Relaxed crystal structures

AlB4 (Pnma), relaxed in r2SCAN:
{"group": "Pnma", "cell": {"a": 5.766, "b": 4.483, "c": 6.691}, "sites": [["Al", "4c", 0.4768, 0.25, 0.6374], ["B", "4c", 0.6943, 0.25, 0.3762], ["B", "4c", 0.0281, 0.25, 0.3446], ["B", "8d", 0.1243, 0.0675, 0.5752]]}

LiB4 (I41/amd), relaxed in r2SCAN:
{"group": "I4_1/amd", "origin": 1, "cell": {"a": 4.498, "c": 16.565}, "sites": [["Li", "8e", 0, 0, 0.4109], ["B", "16h", 0, 0.1773, 0.079], ["B", "16h", 0, 0.2969, 0.9799]]}

LiB4 (I-42m), relaxed in r2SCAN:
{"group": "I-42m", "cell": {"a": 5.341, "c": 5.21}, "sites": [["Li", "4d", 0, 0.5, 0.25], ["B", "8i", 0.1168, 0.1168, 0.2614], ["B", "8i", 0.169, 0.169, 0.9063]]}

LiB4 (Cmmm), relaxed in r2SCAN:
{"group": "Cmmm", "cell": {"a": 30.728, "b": 5.808, "c": 4.163}, "sites": [["Li", "8q", 0.0507, 0.2464, 0.5], ["Li", "8q", 0.1554, 0.2671, 0.5], ["B", "8p", 0.0288, 0.1522, 0], ["B", "4k", 0, 0, 0.2922], ["B", "8p", 0.0701, 0.3499, 0], ["B", "8p", 0.1274, 0.3435, 0], ["B", "8o", 0.4, 0, 0.2927], ["B", "8p", 0.1685, 0.145, 0], ["B", "8p", 0.2207, 0.2301, 0], ["B", "4g", 0.2536, 0, 0], ["B", "8o", 0.2047, 0, 0.2868]]}

LiB4 (P2/m), relaxed in r2SCAN:
{"group": "P2/m", "cell": {"a": 5.747, "b": 4.111, "c": 15.683, "beta": 100.78}, "sites": [["Li", "2n", 0.2376, 0.5, 0.1258], ["Li", "2n", 0.7074, 0.5, 0.0724], ["Li", "2n", 0.9809, 0.5, 0.2704], ["Li", "2n", 0.551, 0.5, 0.3425], ["B", "2m", 0.1936, 0, 0.0525], ["B", "2m", 0.893, 0, 0.0624], ["B", "2i", 0, 0.2944, 0], ["B", "2m", 0.4315, 0, 0.136], ["B", "2m", 0.7392, 0, 0.1451], ["B", "2m", 0.4611, 0, 0.251], ["B", "2m", 0.7763, 0, 0.2586], ["B", "4o", 0.6021, 0.295, 0.1994], ["B", "2m", 0.3058, 0, 0.334], ["B", "2m", 0.0153, 0, 0.3402], ["B", "2m", 0.4503, 0, 0.4384], ["B", "2m", 0.9922, 0, 0.4437], ["B", "2m", 0.2584, 0, 0.5068], ["B", "4o", 0.2059, 0.2894, 0.4087]]}

BeB4 (Pnma), relaxed in r2SCAN:
{"group": "Pnma", "cell": {"a": 5.923, "b": 4.364, "c": 6.396}, "sites": [["Be", "4c", 0.7738, 0.25, 0.6745], ["B", "4c", 0.7212, 0.25, 0.3711], ["B", "4c", 0.0378, 0.25, 0.3303], ["B", "8d", 0.1294, 0.0578, 0.5625]]}
